Relaxed structures: I4/mmm In(001) on Im-3m Na(100)

8 cells of In(001) on 5 of Na(100), with [1-10] along [02-1]; the film is strained by +0.0% and +0.0% in the plane and +0.3% along its normal. The learned potential PET-MAD placed the film on the substrate, for up to three pairs of terminations. DFT then relaxed up to 6 Å on each side of the interface, with the rest of the substrate held and the rest of the film rigid, and the same atoms of each slab alone.

The interface (In40Na30), relaxed in r2SCAN+rVV10:
70
Lattice="4.1834 8.3667 0 -8.3667 4.1834 0 0 0 35.84" pbc="T T F"
Na -2.087 2.096 6.888
Na -6.27 6.28 6.888
Na -2.087 6.28 6.888
Na 2.096 6.28 6.888
Na -2.087 10.463 6.888
Na 0.001 0.002 9.044
Na -4.182 4.185 9.044
Na 0.001 4.185 9.044
Na -4.182 8.369 9.044
Na 0.001 8.368 9.044
Na -2.09 2.092 11.113
Na -6.273 6.276 11.113
Na -2.09 6.276 11.113
Na 2.094 6.276 11.113
Na -2.09 10.459 11.113
Na -4.314 4.146 12.932
Na -8.299 4.289 12.964
Na 0.039 8.231 13.188
Na -4.41 8.417 13.202
Na 0.249 4.244 13.381
Na -2.551 6.135 15.014
Na -2.174 2.258 15.131
Na -2.093 10.414 15.074
Na 2.659 7.128 15.662
Na -6.39 5.551 15.884
Na -0.066 4.684 17.076
Na -0.482 8.072 17.091
Na -4.744 8.457 17.14
In -3.128 11.374 17.98
In -3.007 6.156 18.176
Na -4.024 3.03 18.25
Na -0.711 1.481 18.914
In 2.438 6.661 18.922
In -5.789 5.5 19.143
In -2.516 8.855 19.536
In 1.448 3.968 19.773
In -1.514 4.481 19.989
In 0.533 8.644 19.981
In -6.106 3.151 21.294
In -3.751 6.027 21.545
In 3.1 8.02 21.662
In -4.708 9.167 21.708
In -2.75 2.529 21.797
In -7.273 6.145 22.096
In 0.116 5.336 22.287
In -1.202 8.453 22.343
In -0.046 0.107 24.381
In -4.23 2.199 24.381
In -1.092 3.245 24.381
In 2.045 4.291 24.381
In -5.275 5.337 24.381
In -2.138 6.382 24.381
In 1 7.428 24.381
In -3.184 9.52 24.381
In -2.137 1.148 26.744
In 1.001 2.194 26.744
In -6.32 3.239 26.744
In -3.183 4.285 26.744
In -0.045 5.331 26.744
In 3.092 6.377 26.744
In -4.229 7.423 26.744
In -1.091 8.469 26.744
In -0.045 0.106 29.107
In -4.228 2.198 29.107
In -1.091 3.244 29.107
In 2.047 4.289 29.107
In -5.274 5.335 29.107
In -2.137 6.381 29.107
In 1.001 7.427 29.107
In -3.183 9.519 29.107

The strained slab of I4/mmm In(001) alone (In40), relaxed in r2SCAN+rVV10:
40
Lattice="4.1834 8.3667 0 -8.3667 4.1834 0 0 0 23.04" pbc="T T F"
In -0.957 2.631 6.743
In -5.14 4.723 6.743
In -2.002 5.768 6.743
In 1.135 6.814 6.743
In -6.186 7.86 6.743
In -3.048 8.906 6.743
In 0.089 9.952 6.743
In -4.094 12.044 6.743
In -3.049 3.674 9.136
In 0.089 4.72 9.136
In -7.232 5.766 9.136
In -4.094 6.812 9.136
In -0.957 7.858 9.136
In 2.181 8.904 9.136
In -5.14 9.949 9.136
In -2.003 10.995 9.136
In -0.956 2.63 11.508
In -5.14 4.721 11.508
In -2.002 5.767 11.508
In 1.135 6.813 11.508
In -6.186 7.859 11.508
In -3.048 8.905 11.508
In 0.09 9.95 11.508
In -4.094 12.042 11.508
In -3.047 3.67 13.87
In 0.091 4.716 13.87
In -7.23 5.762 13.87
In -4.093 6.808 13.87
In -0.955 7.853 13.87
In 2.182 8.899 13.87
In -5.139 9.945 13.87
In -2.001 10.991 13.87
In -0.955 2.628 16.234
In -5.138 4.72 16.234
In -2.001 5.766 16.234
In 1.137 6.812 16.234
In -6.184 7.857 16.234
In -3.047 8.903 16.234
In 0.091 9.949 16.234
In -4.093 12.041 16.234
